Relaxed structures from a DFT study of CH3N adsorbed on Al/Ir-terminated IrAl(110)

They can include metastable forms and reference structures, such as a clean host or a free molecule. Learned potentials proposed many of the starting structures, and made any amorphous part.

A slab (Al32CH3Ir32N), relaxed in rev-vdW-DF2 with the first 32 atoms held:
69
Lattice="10.4141 0 0 -3.4714 9.8185 0 0 0 22.5" pbc="T T F"
Ir 0.868 1.227 6
Al 3.471 1.227 6
Ir 6.075 1.227 6
Al 8.678 1.227 6
Al 0 3.682 6
Ir 2.603 3.682 6
Al 5.207 3.682 6
Ir 7.81 3.682 6
Ir -0.868 6.136 6
Al 1.736 6.136 6
Ir 4.339 6.136 6
Al 6.943 6.136 6
Al -1.736 8.591 6
Ir 0.868 8.591 6
Al 3.471 8.591 6
Ir 6.075 8.591 6
Al 0 0 8.126
Ir 2.603 0 8.126
Al 5.207 0 8.126
Ir 7.81 0 8.126
Ir -0.868 2.455 8.126
Al 1.736 2.455 8.126
Ir 4.339 2.455 8.126
Al 6.943 2.455 8.126
Al -1.736 4.909 8.126
Ir 0.868 4.909 8.126
Al 3.471 4.909 8.126
Ir 6.075 4.909 8.126
Ir -2.603 7.364 8.126
Al 0 7.364 8.126
Ir 2.603 7.364 8.126
Al 5.207 7.364 8.126
Ir 0.861 1.232 10.196
Ir 6.07 1.225 10.205
Ir 2.599 3.684 10.198
Ir 7.806 3.685 10.2
Ir -0.868 6.141 10.205
Ir 4.332 6.142 10.204
Ir 0.869 8.59 10.239
Ir 6.071 8.594 10.198
Al 3.477 1.23 10.262
Al 8.676 1.235 10.267
Al -0.008 3.681 10.267
Al 5.207 3.686 10.268
Al 1.736 6.137 10.273
Al 6.938 6.135 10.268
Al -1.736 8.585 10.262
Al 3.471 8.591 10.273
Ir 2.5 0.073 12.247
Ir 7.806 0.025 12.263
Ir 4.33 2.461 12.272
Ir 9.53 2.466 12.278
Ir 0.843 4.904 12.262
Ir 6.073 4.91 12.277
Ir 2.666 7.319 12.272
Ir 7.8 7.37 12.271
Al 5.192 0.036 12.547
Al 10.373 0.014 12.543
Al 1.709 2.488 12.543
Al 6.934 2.47 12.539
Al 3.475 4.904 12.507
Al 8.661 4.911 12.538
Al -0.041 7.365 12.544
Al 5.213 7.361 12.507
N 1.239 8.325 13.608
C 1.441 8.175 15.058
H 1.402 7.115 15.353
H 2.418 8.581 15.364
H 0.651 8.718 15.604

A slab (Al32CH3Ir32N), relaxed in rev-vdW-DF2 with the first 32 atoms held:
69
Lattice="10.4141 0 0 -3.4714 9.8185 0 0 0 22.5" pbc="T T F"
Ir 0.868 1.227 6
Al 3.471 1.227 6
Ir 6.075 1.227 6
Al 8.678 1.227 6
Al 0 3.682 6
Ir 2.603 3.682 6
Al 5.207 3.682 6
Ir 7.81 3.682 6
Ir -0.868 6.136 6
Al 1.736 6.136 6
Ir 4.339 6.136 6
Al 6.943 6.136 6
Al -1.736 8.591 6
Ir 0.868 8.591 6
Al 3.471 8.591 6
Ir 6.075 8.591 6
Al 0 0 8.126
Ir 2.603 0 8.126
Al 5.207 0 8.126
Ir 7.81 0 8.126
Ir -0.868 2.455 8.126
Al 1.736 2.455 8.126
Ir 4.339 2.455 8.126
Al 6.943 2.455 8.126
Al -1.736 4.909 8.126
Ir 0.868 4.909 8.126
Al 3.471 4.909 8.126
Ir 6.075 4.909 8.126
Ir -2.603 7.364 8.126
Al 0 7.364 8.126
Ir 2.603 7.364 8.126
Al 5.207 7.364 8.126
Ir 0.858 1.233 10.196
Al 3.476 1.224 10.238
Ir 6.083 1.215 10.197
Ir 2.595 3.668 10.206
Ir 7.825 3.679 10.197
Ir -0.847 6.146 10.235
Ir 4.349 6.149 10.206
Al 6.947 6.133 10.238
Ir 0.866 8.568 10.235
Ir 6.066 8.598 10.196
Al 8.681 1.226 10.27
Al 0.008 3.692 10.289
Al 5.215 3.676 10.281
Al 1.75 6.126 10.259
Al -1.753 8.604 10.287
Al 3.465 8.58 10.288
Ir 2.617 0.085 12.266
Ir 4.356 2.393 12.27
Ir -0.856 2.452 12.282
Ir 1.024 4.912 12.338
Ir 6.138 4.914 12.27
Ir 2.653 7.215 12.337
Ir 7.735 7.323 12.266
Ir 4.346 9.808 12.281
Al 6.947 2.451 12.494
Al 3.61 4.811 12.493
Al -1.675 4.907 12.491
Al -3.451 9.805 12.497
Al 1.759 9.761 12.491
Al 1.743 2.484 12.568
Al 5.182 7.348 12.569
Al -0.221 7.52 12.552
N 1.036 6.632 13.58
C 1.199 6.521 15.024
H 2.069 5.899 15.284
H 0.298 6.066 15.47
H 1.341 7.523 15.463
